Relaxed structures: amorphous SiO2/HfO2 with an oxide layer of 75% Ga and 25% Lu

Each slab has the added oxide between SiO2 below and HfO2 above. Learned potentials melted, quenched and relaxed it. DFT then relaxed only its middle, for up to 12 steps.

A slab (Ga6Hf24Lu2O108Si24), relaxed in r2SCAN:
164
Lattice="10.5 0 0 0 10.5 0 0 0 29" pbc="T T F"
O 4.816 9.271 5.481
O 5.303 1.534 5.607
O 2.946 6.941 5.704
O 7.318 10.379 5.692
O 1.127 8.597 5.795
O 5.71 4.229 5.908
Si 5.718 0.02 6.055
O 1.994 0.681 6.125
O 5.503 6.865 6.189
Si 4.252 7.87 6.197
O 0.053 6.23 6.271
O 7.854 5.862 6.407
Si 1.434 7.113 6.39
O 9.991 10.393 6.398
Si 5.011 2.874 6.489
O 3.381 3.003 6.455
O 0.699 2.908 6.565
Si 1.025 9.971 6.624
Si 8.499 0.38 6.704
O 8.59 2.023 6.682
Si 6.28 5.552 6.696
Si 2.096 2.129 6.881
Si 9.253 5.872 7.239
Si 9.8 2.844 7.412
O 5.594 0.103 7.678
O 3.852 8.416 7.664
O 9.397 4.352 7.778
O 5.571 2.79 8.034
O 1.685 7.072 8.01
O 8.112 10.235 8.148
O 1.512 9.627 8.154
O 6.005 5.307 8.297
O 2.183 1.842 8.485
O 9.069 6.907 8.503
Si 2.499 8.381 8.545
O 10.091 1.973 8.748
Si 6.66 10.375 8.86
Si 5.738 3.947 9.173
Si 0.968 1.812 9.581
O 6.487 8.954 9.658
O 4.242 4.192 9.813
O 6.563 1.054 9.956
Si 9.635 7.019 10.067
O 2.609 8.659 10.134
O 0.054 8.354 10.254
O 1.01 0.43 10.432
O 6.759 3.852 10.423
O 0.935 3.099 10.53
O 10.421 5.677 10.625
Si 1.229 9.342 10.758
O 8.313 7.404 10.937
Si 7.197 8.566 11.078
Si 3.905 4.718 11.31
Si 0.775 4.462 11.392
O 4.462 6.219 11.523
Si 6.615 0.729 11.563
O 2.338 4.844 11.606
O 7.699 10.005 11.701
Si 6.442 3.547 12.004
O 5.152 0.39 12.089
O 6.114 8.081 12.139
O 4.826 3.706 12.244
O 7.065 2.088 12.328
O 1.433 9.349 12.366
Si 4.904 7.216 12.702
O 0.07 4.083 12.79
O 7.187 4.561 13.005
O 3.724 8.264 13.168
Lu 3.637 10.391 13.296
Ga 0.645 10.344 13.692
O 1.947 1.182 13.781
O 5.448 6.419 13.987
O 9.484 0.261 14.111
O 2.051 6.185 14.258
Ga 0.484 3.461 14.413
Si 7.798 4.559 14.485
Ga 2.398 7.874 14.54
O 8.646 5.957 14.641
O 8.674 3.218 14.738
O 2.33 3.488 14.959
O 1.411 9.352 15.096
O 3.887 0.238 15.449
Hf 8.887 1.357 15.559
O 0.201 4.8 15.739
Ga 2.377 5.186 15.695
Hf 2.394 1.628 15.77
O 0.36 2.082 15.798
O 6.807 4.677 15.801
Si 9.707 6.103 15.84
O 3.869 7.842 15.758
Hf 5.371 6.503 15.922
O 0.022 7.439 15.922
O 7.277 0.34 16.004
O 4.12 4.975 16.322
O 5.917 8.2 17.107
Hf 0.305 9.045 17.133
Hf 3.862 9.373 17.11
O 9.517 0.326 17.346
O 9.008 5.714 17.347
O 2.039 0.281 17.371
O 1.955 5.523 17.546
O 2.129 8.278 17.473
O 8.825 8.388 17.489
Hf 7.271 9.717 17.599
O 2.825 2.798 17.741
O 5.803 5.789 17.84
O 5.38 0.026 17.885
O 8.677 2.934 17.85
Lu 0.246 4.253 17.932
Hf 7.222 4.331 17.853
Ga 4.012 4.25 18.067
O 5.635 3.12 18.449
Hf 2.087 6.937 19
O 0.293 8.038 18.996
O 3.92 8.151 19.049
Hf 2.054 1.394 19.088
Hf 9.352 1.416 19.08
Hf 9.021 7.062 19.086
Ga 5.542 1.355 19.181
O 0.454 2.67 19.23
Hf 5.621 7.2 19.203
O 7.418 0.595 19.365
O 7.591 5.417 19.549
O 3.81 5.461 19.509
O 7.311 8.198 19.457
O 0.415 0.191 19.587
O 0.282 5.602 19.571
O 3.834 0.679 19.657
O 2.127 1.5 21.204
O 5.623 1.496 21.206
O 9.128 1.495 21.21
O 2.129 6.75 21.212
O 5.625 6.746 21.215
O 9.124 6.746 21.215
O 2.122 4.223 21.407
O 5.623 4.222 21.406
O 9.128 4.219 21.406
O 2.123 9.474 21.41
O 5.626 9.469 21.405
O 9.125 9.47 21.401
Hf 0.374 0.086 21.691
Hf 3.876 0.084 21.692
Hf 7.374 0.085 21.691
Hf 0.375 5.334 21.699
Hf 3.874 5.336 21.7
Hf 7.377 5.336 21.697
Hf 2.124 2.747 22.792
Hf 5.623 2.748 22.79
Hf 9.125 2.749 22.793
Hf 2.124 8 22.796
Hf 5.626 7.998 22.797
Hf 9.125 8.002 22.794
O 0.382 1.454 23.165
O 3.876 1.454 23.164
O 7.368 1.457 23.162
O 0.373 3.894 23.225
O 3.871 3.894 23.22
O 7.376 3.896 23.217
O 0.381 6.706 23.168
O 3.875 6.703 23.174
O 7.377 6.706 23.17
O 0.37 9.147 23.219
O 3.876 9.143 23.218
O 7.376 9.147 23.218

A slab (Ga6Hf24Lu2O108Si24), relaxed in r2SCAN:
164
Lattice="10.5 0 0 0 10.5 0 0 0 29" pbc="T T F"
O 3.835 1.949 5.416
O 5.42 7.312 5.415
O 4.566 9.791 5.498
O 7.179 9.641 5.576
O 4.214 4.76 5.663
O 2.009 0.063 5.85
O 0.617 8.298 5.907
O 9.753 10.49 5.908
O 0.619 5.64 6.042
O 2.869 7.014 5.954
Si 5.799 8.831 5.981
Si 3.579 0.453 6.059
Si 4.319 6.324 6.158
O 7.817 1.751 6.265
Si 3.627 3.347 6.262
Si 8.202 0.136 6.388
O 2.006 3.444 6.44
Si 0.658 9.84 6.404
Si 1.352 7.005 6.502
O 9.778 3.491 6.55
Si 0.667 4.243 6.872
Si 8.435 2.931 7.25
O 3.978 0.544 7.637
O 5.976 8.555 7.574
O 4.425 3.103 7.658
O 7.401 4.099 7.773
O 4.625 6.351 7.761
O 0.725 9.852 8.013
O 8.092 10.269 7.983
O 1.272 7.04 8.136
Si 4.677 1.736 8.496
O 0.771 4.534 8.471
O 8.822 2.155 8.617
Si 5.634 7.336 8.587
O 6.238 1.427 8.82
Si 7.788 0.97 9.031
O 6.863 6.361 9.037
Si 7.041 4.781 9.223
Si 0.713 5.975 9.225
Si 1.258 10.025 9.523
O 2.712 9.279 9.56
O 5.644 4.193 9.785
O 1.245 1.131 9.857
O 4.008 2.07 9.925
O 10.039 6.746 9.935
O 4.973 7.993 9.914
O 8.163 4.58 10.392
O 1.714 5.706 10.53
O 8.127 0.522 10.566
Si 4.723 3.285 10.729
Si 3.734 8.705 10.671
O 0.439 9.467 10.812
O 3.625 4.163 11.472
O 4.188 9.965 11.607
Hf 0.665 1.473 11.671
Si 2.111 4.645 11.714
Lu 0.61 7.498 11.663
O 3.005 7.681 11.713
O 5.696 2.6 11.798
O 1.084 3.4 11.767
Si 8.17 5.331 11.841
O 7.018 6.496 11.885
Si 8.107 10.473 12.098
O 9.562 6.033 12.335
O 7.894 8.9 12.274
O 2.138 0.81 12.634
O 9.576 0.369 12.774
O 7.03 0.77 12.976
O 7.792 4.283 13.021
Si 6.999 7.71 12.983
Si 3.447 10.431 12.984
Si 5.808 1.775 13.145
O 2.183 5.559 13.064
O 5.509 8.175 13.3
Hf 3.827 7.118 13.607
O 4.489 0.986 13.659
O 0.351 7.763 13.955
O 3.028 9.206 13.951
O 5.009 5.608 14.133
Ga 9.477 6.555 14.141
O 10.117 2.249 14.245
Ga 6.521 4.654 14.282
O 7.764 7.151 14.334
O 5.87 2.818 14.385
Si 9.857 0.659 14.495
O 10.123 5.052 14.93
O 0.647 10.384 14.993
Ga 1.505 8.754 15.134
Lu 1.714 5.24 15.198
O 8.525 0.335 15.322
Ga 9.258 3.47 15.272
O 2.664 7.153 15.298
O 3.001 3.649 15.767
O 7.563 4.188 15.751
Hf 4.566 2.389 15.942
O 3.831 0.686 16.26
O 9.381 2.556 16.979
Hf 7.964 0.158 17.239
O 6.629 1.85 17.182
O 1.604 8.893 17.173
O 0.981 5.201 17.282
O 9.254 8.885 17.284
O 6.696 9.111 17.321
O 1.731 2.031 17.674
O 8.601 5.633 17.669
O 4.479 3.145 17.802
Hf 7.911 3.735 17.789
O 3.525 5.85 17.813
Hf 2.777 0.168 17.86
Hf 2.676 4.085 17.874
Hf 7.928 7.496 17.925
Ga 2.809 7.469 18.01
O 3.941 8.87 18.33
O 9.399 0.446 18.678
Hf 0.136 2.071 18.864
Hf 0.077 9.039 18.857
Hf 5.575 1.914 19.036
Hf 10.399 5.548 18.98
Ga 5.611 9.08 19.077
O 3.995 0.783 19.195
O 9.434 3.747 19.186
O 1.413 7.317 19.293
O 9.399 7.389 19.302
O 1.306 0.162 19.382
O 6.68 0.205 19.354
O 6.73 3.595 19.366
O 6.624 7.506 19.383
O 1.456 3.9 19.465
O 0.222 2.049 21.072
O 5.468 2.065 21.071
O 0.226 5.552 21.073
O 5.471 5.555 21.071
O 0.219 9.058 21.067
O 5.47 9.052 21.064
O 2.747 2.059 21.27
O 7.996 2.058 21.266
O 2.749 5.556 21.267
O 8.001 5.553 21.26
O 2.747 9.057 21.259
O 7.993 9.054 21.27
Hf 1.631 0.306 21.553
Hf 6.884 0.307 21.552
Hf 1.634 3.807 21.558
Hf 6.88 3.807 21.556
Hf 1.634 7.307 21.551
Hf 6.883 7.302 21.552
Hf 4.217 9.056 22.647
Hf 4.218 2.058 22.657
Hf 9.468 2.054 22.654
Hf 4.219 5.557 22.656
Hf 9.467 5.553 22.654
Hf 9.47 9.053 22.652
O 0.261 0.302 23.026
O 5.51 0.308 23.019
O 0.26 3.802 23.028
O 5.511 3.81 23.031
O 0.261 7.309 23.02
O 5.511 7.307 23.023
O 3.07 0.305 23.078
O 8.321 0.307 23.08
O 3.07 3.81 23.088
O 8.319 3.807 23.082
O 3.07 7.31 23.078
O 8.321 7.3 23.08

A slab (Ga6Hf24Lu2O108Si24), relaxed in r2SCAN:
164
Lattice="10.5 0 0 0 10.5 0 0 0 29" pbc="T T F"
O 3.696 0.195 5.373
O 1.957 2.213 5.41
O 0.95 10.071 5.459
O 6.264 9.827 5.573
O 7.103 7.134 5.746
Si 2.177 0.62 5.833
O 6.562 4.452 5.841
O 9.173 5.46 5.836
O 8.821 9.131 5.756
O 1.336 4.87 5.927
O 0.394 7.495 6.088
Si 5.102 0.3 6.229
O 3.919 3.954 6.185
Si 7.304 8.705 6.201
Si 10.387 9.056 6.244
O 5.554 1.892 6.349
Si 2.313 3.588 6.277
Si 7.601 5.665 6.283
Si 0.138 5.901 6.437
Si 5.445 3.518 6.643
O 2.238 0.575 7.441
O 4.855 10.169 7.713
O 2.057 3.175 7.824
O 6.982 8.707 7.814
O 10.259 9.547 7.786
O 7.612 5.646 7.905
O 0.058 5.784 8.052
O 5.776 3.847 8.233
Si 1.889 1.726 8.509
O 4.657 7.613 8.618
Si 5.565 8.991 8.579
O 0.335 1.472 8.905
Si 6.919 4.729 9.037
O 2.015 7.095 9.124
Si 10.296 10.442 9.115
Si 0.833 5.997 9.441
O 2.957 1.415 9.657
Si 3.526 7.172 9.704
O 8.829 0.144 9.82
O 8.046 3.846 9.776
O 1.538 4.644 10.05
O 6.383 5.779 10.145
O 5.798 9.448 10.091
O 0.716 9.678 10.237
O 3.829 5.722 10.321
O 10.306 6.524 10.568
O 3.916 3.386 10.987
Si 2.882 4.609 10.968
Si 3.552 1.815 11.096
O 3.579 8.074 11.054
Si 8.53 0.602 11.365
Si 8.33 3.6 11.368
O 4.879 0.974 11.467
O 7.974 2.067 11.596
Si 5.776 10.13 11.558
Si 6.737 5.908 11.717
O 9.836 3.93 11.761
Si 0.396 9.664 11.829
O 8.034 6.852 11.93
Si 9.646 6.893 11.999
O 7.325 10.233 11.979
O 2.34 1.78 12.132
O 9.952 0.463 12.16
O 7.205 4.444 12.223
O 9.998 8.425 12.296
Si 4.391 7.797 12.436
O 2.298 4.871 12.515
O 5.429 6.54 12.453
O 5.166 9.165 12.709
O 1.692 9.724 12.759
Ga 0.462 4.355 13.12
O 10.297 6.109 13.292
O 3.293 7.463 13.626
Hf 1.758 1.275 13.928
Ga 3.049 5.667 14.124
O 0.41 2.879 14.248
Ga 2.182 8.957 14.401
O 3.297 10.374 14.556
O 0.667 0.043 15.024
O 5.695 1.592 15.194
O 2.917 2.266 15.18
O 4.242 4.892 15.199
O 1.626 5.088 15.187
Lu 10.418 6.546 15.598
O 9.224 4.732 15.842
O 1.454 8.066 15.753
O 8.158 10.025 15.916
Ga 10.209 3.26 15.988
Hf 4.151 0.735 16.145
Ga 9.862 0.088 16.202
O 8.489 7.189 16.256
Hf 7.141 1.243 16.373
O 9.207 1.827 16.428
Hf 3.061 3.869 16.356
Ga 7.851 5.598 16.846
O 6.424 4.621 17.164
O 5.874 10.337 17.221
O 0.993 3.489 17.336
O 3.22 9.726 17.276
O 3.518 2.002 17.602
Lu 7.914 8.71 17.626
O 0.333 6.82 17.704
O 10.22 9.534 17.711
O 6.202 7.628 17.78
Hf 1.598 8.518 17.844
O 6.601 2.252 17.994
O 3.183 7.276 18.095
O 3.005 4.491 18.308
Hf 4.739 8.699 18.337
Si 1.558 3.88 18.835
O 8.426 5.34 18.787
Hf 6.703 4.103 19.064
O 8.237 0.019 19.179
O 1.523 10.441 19.309
Hf 3.212 1.167 19.463
Hf 9.998 6.417 19.467
Hf 6.549 1.064 19.604
O 4.801 10.368 19.595
O 1.103 5.138 19.736
Hf 3.536 6.041 19.677
O 1.653 2.623 19.836
O 5.162 5.101 19.76
O 8.84 8.105 19.764
Hf 10.094 9.9 19.796
O 0.96 8.056 19.895
O 4.872 2.411 20.032
O 7.892 2.694 20.061
O 4.606 7.741 20.079
O 3.042 1.281 21.632
O 6.547 1.282 21.632
O 10.045 1.281 21.633
O 3.05 6.532 21.632
O 6.551 6.532 21.629
O 10.047 6.531 21.631
O 3.051 3.809 21.832
O 6.552 3.81 21.829
O 10.05 3.809 21.831
O 3.05 9.06 21.827
O 6.548 9.059 21.824
O 10.05 9.059 21.827
Hf 1.299 2.697 22.118
Hf 4.802 2.699 22.117
Hf 8.3 2.697 22.118
Hf 1.3 7.948 22.114
Hf 4.799 7.948 22.112
Hf 8.299 7.947 22.111
Hf 3.048 0.035 23.217
Hf 6.548 0.032 23.216
Hf 10.048 0.034 23.217
Hf 3.051 5.283 23.219
Hf 6.552 5.287 23.217
Hf 10.05 5.283 23.218
O 1.297 1.329 23.591
O 4.796 1.33 23.589
O 8.298 1.33 23.593
O 1.299 4.137 23.646
O 4.803 4.139 23.643
O 8.3 4.14 23.643
O 1.3 6.579 23.587
O 4.802 6.58 23.586
O 8.299 6.583 23.59
O 1.298 9.388 23.639
O 4.799 9.388 23.64
O 8.297 9.389 23.636

A slab (Ga6Hf24Lu2O108Si24), relaxed in r2SCAN:
164
Lattice="10.5 0 0 0 10.5 0 0 0 28" pbc="T T F"
O 8.274 3.358 5.024
O 6.327 1.685 5.105
O 5.627 4.313 5.339
O 10.084 5.055 5.433
O 4.597 10.316 5.465
O 1.891 0.118 5.564
Si 6.782 3.162 5.596
O 0.167 2.249 5.738
Si 9.652 3.538 5.88
O 1.067 7.062 5.886
O 9.02 7.674 5.905
O 9.786 10.264 5.865
Si 5.993 0.391 6.033
O 7.184 9.766 5.967
O 3.271 8.268 6.105
O 3.303 5.57 6.18
Si 10.114 6.482 6.243
Si 3.222 9.884 6.185
Si 0.534 0.724 6.267
Si 8.67 9.215 6.396
Si 4.653 4.762 6.605
Si 2.508 6.942 6.597
O 6.888 3.154 7.224
O 4.352 3.371 7.441
O 9.363 3.619 7.463
O 5.704 0.952 7.557
O 5.41 5.811 7.571
O 3.261 10.345 7.737
O 9.987 6.098 7.835
O 0.81 0.624 7.897
Si 5.638 2.513 8.03
O 8.748 9.251 8.017
O 2.224 7.022 8.19
Si 9.175 4.836 8.502
O 6.569 7.898 8.515
Si 2.168 0.381 8.787
O 7.698 5.417 8.766
Si 6.348 6.304 8.771
Si 7.799 8.764 9.271
O 5.62 2.672 9.632
Si 2.172 7.855 9.611
O 1.9 9.47 9.585
O 2.509 1.57 9.769
O 9.707 4.481 9.983
O 5.596 5.84 10.116
O 8.658 7.732 10.213
O 7.858 10.178 10.208
O 9.298 1.955 10.352
O 3.579 7.693 10.442
O 1.052 7.179 10.523
O 6.015 8.634 10.827
Si 8.954 0.544 11.036
Si 9.92 3.304 11.046
Si 5.144 2.693 11.194
Si 2.253 2.164 11.266
O 1.006 3.174 11.272
O 3.581 3.044 11.496
Si 4.732 7.955 11.506
O 10.283 10.26 11.468
Si 6.136 5.49 11.588
O 7.712 5.764 11.746
Si 8.586 7.135 11.69
O 5.491 1.356 11.937
O 5.912 3.942 11.95
O 1.952 0.981 12.328
Ga 1.222 7.354 12.299
O 5.319 6.635 12.427
Lu 6.381 10.064 12.352
O 8.19 0.848 12.478
O 9.233 3.424 12.527
O 9.919 6.735 12.585
O 7.903 8.118 12.822
O 4.516 8.914 12.821
Si 0.796 10.407 12.765
O 2.682 6.462 12.918
O 1.373 8.974 13.106
Hf 8.636 2.168 13.915
O 10.382 0.554 14.001
Si 3.168 5.731 14.246
Ga 8.826 7.126 14.215
O 4.604 4.958 14.257
Lu 5.332 7.854 14.498
O 6.568 9.658 14.546
Ga 5.056 3.262 14.602
O 1.997 4.69 14.598
O 6.794 2.612 14.734
O 3.705 2.125 14.873
O 9.705 8.561 15.062
O 10.216 2.714 15.154
Ga 8.212 9.661 15.242
O 9.859 6.033 15.309
O 7.195 6.992 15.344
O 3.487 6.905 15.392
Hf 0.494 4.425 15.685
O 8.503 0.903 15.817
Ga 0.103 1.015 15.886
O 1.816 0.52 16.43
Hf 3.339 1.833 16.745
O 5.162 3.38 16.778
Hf 10.271 7.498 16.838
O 5.17 0.775 16.857
Hf 6.884 2.112 16.913
O 1.765 3.275 16.94
O 8.341 3.53 16.868
O 5.116 8.301 16.932
O 1.654 8.32 16.994
O 8.399 8.863 17.019
Ga 3.332 7.402 17.234
O 0.837 5.761 17.297
Hf 6.987 7.362 17.339
O 10.307 0.511 17.857
O 8.827 6.451 17.854
O 3.448 5.743 18.112
O 6.496 5.737 18.313
Hf 1.629 9.894 18.297
O 7.095 0.669 18.377
Hf 5.088 9.931 18.375
O 3.306 0.516 18.514
Hf 5.001 4.446 18.48
Hf 1.711 4.462 18.52
Hf 8.455 4.569 18.483
Hf 8.706 10.055 18.58
O 6.783 3.267 18.93
O 3.391 8.546 18.878
O 10.349 8.617 18.898
O 3.376 3.259 18.978
O 10.303 3.729 18.974
O 6.8 8.638 18.986
O 1.584 4.526 20.602
O 5.085 4.531 20.603
O 8.576 4.531 20.604
O 1.583 9.775 20.597
O 5.085 9.779 20.598
O 8.575 9.78 20.598
O 1.587 2 20.792
O 5.088 2.002 20.798
O 8.586 2.004 20.796
O 1.586 7.249 20.794
O 5.086 7.252 20.798
O 8.585 7.252 20.796
Hf 3.337 3.116 21.084
Hf 6.836 3.12 21.087
Hf 10.337 3.115 21.084
Hf 3.338 8.365 21.081
Hf 6.836 8.369 21.084
Hf 10.337 8.364 21.08
Hf 1.587 0.528 22.18
Hf 5.087 0.529 22.183
Hf 8.585 0.53 22.182
Hf 1.586 5.779 22.184
Hf 5.087 5.78 22.188
Hf 8.585 5.781 22.187
O 10.334 9.734 22.549
O 3.336 1.675 22.61
O 6.837 1.677 22.61
O 10.338 1.675 22.609
O 3.336 4.484 22.557
O 6.834 4.487 22.565
O 10.335 4.485 22.555
O 3.336 6.927 22.611
O 6.838 6.928 22.612
O 10.337 6.927 22.61
O 3.335 9.734 22.552
O 6.834 9.736 22.56

A slab (Ga6Hf24Lu2O108Si24), relaxed in r2SCAN:
164
Lattice="10.5 0 0 0 10.5 0 0 0 29" pbc="T T F"
O 10.432 10.447 5.204
O 2.629 0.649 5.305
O 0.204 5.222 5.302
O 7.85 9.579 5.327
O 2.8 4.302 5.422
O 0.784 2.546 5.482
O 5.471 4.987 5.534
O 8.093 5.905 5.493
O 6.049 7.687 5.686
O 9.876 7.841 5.655
O 5.212 10.276 5.701
Si 1.084 0.961 5.786
Si 1.238 4.073 5.883
Si 9.383 9.387 5.897
O 4.524 2.376 6.017
Si 6.55 6.152 6
Si 9.622 6.257 6.003
Si 4.257 4.004 6.117
Si 6.425 9.243 6.085
Si 4.026 0.804 6.173
O 1.032 0.646 7.373
O 1.184 4.244 7.495
O 9.28 9.691 7.502
O 6.723 6.075 7.595
O 9.85 6.064 7.621
O 3.598 0.367 7.707
O 4.113 4.438 7.674
O 6.734 9.429 7.687
Si 2.177 0.593 8.495
O 7.815 1.216 8.541
Si 0.467 5.274 8.515
Si 8.024 10.09 8.451
O 5.628 2.714 8.821
O 1.378 6.604 8.834
O 1.825 9.516 9.021
Si 4.695 4.003 9.091
Si 6.53 6.273 9.172
O 5.714 7.621 9.438
Si 6.995 2.206 9.557
Si 1.66 8.021 9.596
O 2.092 1.629 9.721
O 7.979 3.458 9.849
O 10.27 4.691 9.837
O 5.609 5.109 9.795
O 7.975 6.12 9.911
O 8.425 9.36 9.883
O 3.433 3.804 10.025
O 3.032 7.563 10.298
Si 8.729 4.766 10.384
O 4.511 9.662 10.375
Si 4.562 8.075 10.473
O 0.376 8.162 10.681
Si 2.794 2.604 10.882
O 6.656 1.511 10.969
Si 9.577 9.208 11.04
O 10.082 0.261 11.262
O 3.919 1.78 11.655
Ga 4.005 0.01 11.856
O 4.93 7.381 11.891
O 1.894 3.377 11.959
O 8.845 4.85 12.004
O 9.258 8.565 12.49
O 2.383 10.043 12.527
Si 9.65 1.003 12.638
Si 6.575 1.143 12.553
O 9.964 2.57 12.607
O 5.709 10.233 12.713
Lu 0.452 7.132 12.869
O 8.104 0.82 12.971
O 2.617 6.345 13.065
Si 9.589 4.011 13.185
Si 4.223 6.856 13.244
Ga 2.293 4.428 13.384
O 5.908 2.174 13.563
O 0.414 4.948 13.563
O 4.87 5.479 13.773
O 10.483 0.279 13.856
Si 1.582 10.131 13.901
O 1.051 8.622 14.215
O 4.538 7.994 14.351
Ga 5.722 9.393 14.462
O 8.811 4.023 14.605
O 9.603 7.051 14.678
O 2.92 3.589 14.881
O 2.269 0.478 15.047
Hf 9.504 9.025 15.024
O 7.504 9.673 15.036
Hf 4.593 2.057 15.124
O 4.791 0.126 15.331
Ga 4.691 5.257 15.544
Ga 9.71 5.412 15.479
O 5.546 3.693 15.783
O 0.322 9.568 16.588
O 0.524 4.99 16.695
O 8.638 1.542 16.773
Lu 7.442 3.395 16.81
O 3.201 5.513 16.786
O 6.044 1.599 16.871
O 3.432 2.016 16.905
O 8.453 5.467 16.888
O 5.764 6.039 16.85
O 8.664 8.578 16.871
Hf 2.136 0.207 17.075
O 0.903 1.942 17.083
O 2.933 8.768 17.109
Hf 7.316 0.016 17.154
Hf 2.137 3.623 17.175
O 6.095 8.786 17.209
Hf 7.352 7.12 17.501
Ga 2.461 7.061 17.569
Hf 9.915 1.696 18.395
Hf 10.069 8.837 18.416
Hf 4.85 2.005 18.534
O 8.953 3.473 18.544
Hf 9.951 5.227 18.53
Hf 4.561 8.968 18.484
O 3.619 0.242 18.581
O 6.128 3.666 18.555
Hf 4.863 5.307 18.633
O 0.957 7.086 18.636
O 3.567 3.703 18.716
O 8.78 10.418 18.695
O 0.902 0.002 18.919
O 1.01 3.787 18.927
O 3.778 7.091 18.868
O 8.944 7.069 18.864
O 6.16 0.241 18.956
O 6.344 6.92 19.161
O 5.024 8.909 20.469
O 10.283 1.782 20.595
O 5.064 5.38 20.644
O 10.351 5.398 20.582
O 10.32 8.769 20.619
O 5.135 1.897 20.743
O 2.401 5.401 20.745
O 2.323 8.863 20.686
O 2.341 1.745 20.832
Hf 6.327 0.057 20.979
Hf 1.5 3.608 20.973
O 7.596 5.101 21.035
Hf 1.294 7.063 20.992
Hf 1.212 0.059 21.056
Hf 6.537 6.928 21.163
O 7.572 8.953 21.206
O 7.646 1.469 21.631
Hf 6.448 3.406 22.121
Hf 3.811 8.836 22.101
Hf 9.175 5.287 22.219
Hf 3.93 5.536 22.255
Hf 9.233 8.628 22.257
Hf 3.862 1.649 22.353
Hf 9.408 1.949 22.352
O 3.087 3.613 22.424
O 0.171 3.612 22.499
O 5.159 7.365 22.537
O 5.106 10.372 22.549
O 10.48 7.039 22.561
O 2.667 7.154 22.59
O 10.079 0.024 22.705
O 8.04 6.979 22.68
O 2.556 10.496 22.662
O 5.619 4.892 23.041
O 8.258 3.559 23.061
O 5.388 2.34 23.361

A slab (Ga6Hf24Lu2O108Si24), relaxed in r2SCAN:
164
Lattice="10.5 0 0 0 10.5 0 0 0 29" pbc="T T F"
O 8.019 7.15 5.355
O 6.321 9.27 5.46
O 5.318 6.712 5.606
O 4.869 4.063 5.747
O 8.17 0.663 5.81
Si 6.573 7.713 5.933
O 5.598 1.404 5.982
O 0.346 6.641 6.002
Si 6.651 0.181 6.247
O 3.066 2.214 6.16
Si 4.449 5.534 6.347
O 2.818 5.676 6.253
O 0.367 1.914 6.398
Si 9.285 6.987 6.393
Si 4.62 2.615 6.48
O 8.524 3.012 6.579
Si 9.27 1.555 6.675
O 1.88 10.378 6.725
Si 1.857 1.486 6.957
Si 1.638 6.504 7.004
O 9.398 8.479 7.046
O 8.886 5.684 7.276
O 2.342 7.92 7.324
O 6.735 7.722 7.553
Si 8.494 4.187 7.692
O 6.513 10.289 7.845
O 4.791 5.529 7.943
O 9.37 0.597 7.998
Si 1.972 9.331 7.959
O 4.869 2.918 8.081
Si 9.541 9.507 8.302
O 7.057 4.287 8.392
O 2.27 1.735 8.545
O 1.124 5.967 8.47
O 9.59 3.572 8.72
Si 5.484 4.293 8.737
Si 6.81 8.898 8.662
O 0.569 9.319 8.795
O 3.149 9.835 8.951
O 8.319 9.049 9.291
Si 2.808 0.752 9.718
O 5.786 8.528 9.812
Si 0.879 6.162 10.057
Si 9.619 3.895 10.338
O 5.216 4.358 10.329
O 10.177 7.155 10.361
O 0.541 4.668 10.62
O 4.121 0.998 10.655
O 8.384 4.85 10.715
O 1.581 0.776 10.796
O 2.2 6.646 10.922
O 9.69 2.588 11.311
Si 5.877 8.254 11.406
Lu 8.527 6.791 11.48
O 5.65 6.63 11.611
Si 5.163 5.091 11.76
O 7.332 8.503 11.981
O 4.717 9.194 12.006
Si 4.395 0.275 12.1
Si 1.468 0.323 12.327
O 3.668 5.048 12.383
Si 2.513 6.206 12.441
O 0.689 9.439 12.429
O 5.589 1.06 12.829
O 6.125 4.347 12.871
O 2.989 0.35 12.961
Ga 9.957 2.607 13.073
O 1.186 5.673 13.207
O 0.723 1.309 13.449
O 8.637 5.128 13.355
O 9.635 7.213 13.372
O 3.08 7.382 13.401
Ga 7.155 0.85 13.625
O 8.044 2.565 13.601
Ga 9.907 9.015 13.605
Si 7.443 4.1 13.755
Si 10.171 5.665 13.874
O 8.557 10.239 13.984
O 0.026 3.892 14.279
Si 3.813 7.626 14.815
O 4.355 9.149 14.869
O 5.076 6.609 15.008
O 7.026 4.371 15.334
O 0.28 9.024 15.287
Lu 1.222 0.495 15.533
O 6.634 0.731 15.463
O 3.304 4.27 15.526
O 10.401 5.961 15.49
Hf 1.369 4.321 15.835
Ga 8.313 0.038 16
O 9.772 1.167 15.997
Hf 5.03 4.988 16.068
O 2.802 7.443 16.079
Hf 4.899 10.452 16.161
O 3.275 1.019 16.41
Hf 9.9 7.66 16.537
O 1.249 2.556 16.644
O 8.363 8.826 16.577
Ga 7.864 4.506 17.133
O 8.401 6.27 17.475
O 1.446 5.315 17.617
O 6.134 4.22 17.711
O 4.354 5.962 17.736
O 1.012 0.218 17.849
O 9.278 3.609 17.759
O 8.12 0.748 17.862
O 0.77 7.925 17.941
O 4.817 9.638 17.86
Hf 9.905 1.74 17.962
Hf 2.649 7.06 18.027
Hf 2.578 1.763 18.234
O 3.873 3.114 18.708
O 0.972 2.71 19.146
O 6.848 8.347 19.195
Hf 4.777 4.747 19.312
Hf 8.075 6.863 19.382
O 2.791 8.535 19.392
Hf 0.809 9.424 19.417
Hf 7.872 10 19.423
Hf 0.907 4.647 19.456
O 9.431 8.493 19.508
Ga 4.445 9.837 19.636
O 9.831 0.526 19.847
O 2.917 0.554 19.834
O 2.76 5.639 19.823
O 6.41 5.766 19.948
O 9.847 5.755 19.926
O 6.122 0.372 19.97
O 1.046 4.498 21.56
O 4.541 4.499 21.563
O 8.05 4.502 21.562
O 1.041 9.749 21.555
O 4.551 9.75 21.556
O 8.045 9.751 21.555
O 1.05 1.777 21.743
O 4.544 1.778 21.748
O 8.047 1.777 21.748
O 1.047 7.023 21.753
O 4.546 7.026 21.75
O 8.044 7.026 21.751
Hf 2.796 0.66 22.034
Hf 6.295 0.66 22.037
Hf 9.797 0.658 22.035
Hf 2.796 5.907 22.045
Hf 6.295 5.91 22.042
Hf 9.795 5.907 22.045
Hf 1.048 3.242 23.141
Hf 4.545 3.243 23.143
Hf 8.049 3.243 23.142
Hf 1.046 8.493 23.14
Hf 4.547 8.494 23.139
Hf 8.046 8.497 23.14
O 2.791 4.533 23.519
O 6.296 4.536 23.513
O 9.8 4.535 23.519
O 2.793 9.784 23.502
O 6.298 9.789 23.511
O 9.795 9.787 23.51
O 2.795 2.09 23.568
O 6.295 2.096 23.564
O 9.799 2.093 23.562
O 2.798 7.343 23.571
O 6.294 7.346 23.568
O 9.794 7.346 23.568
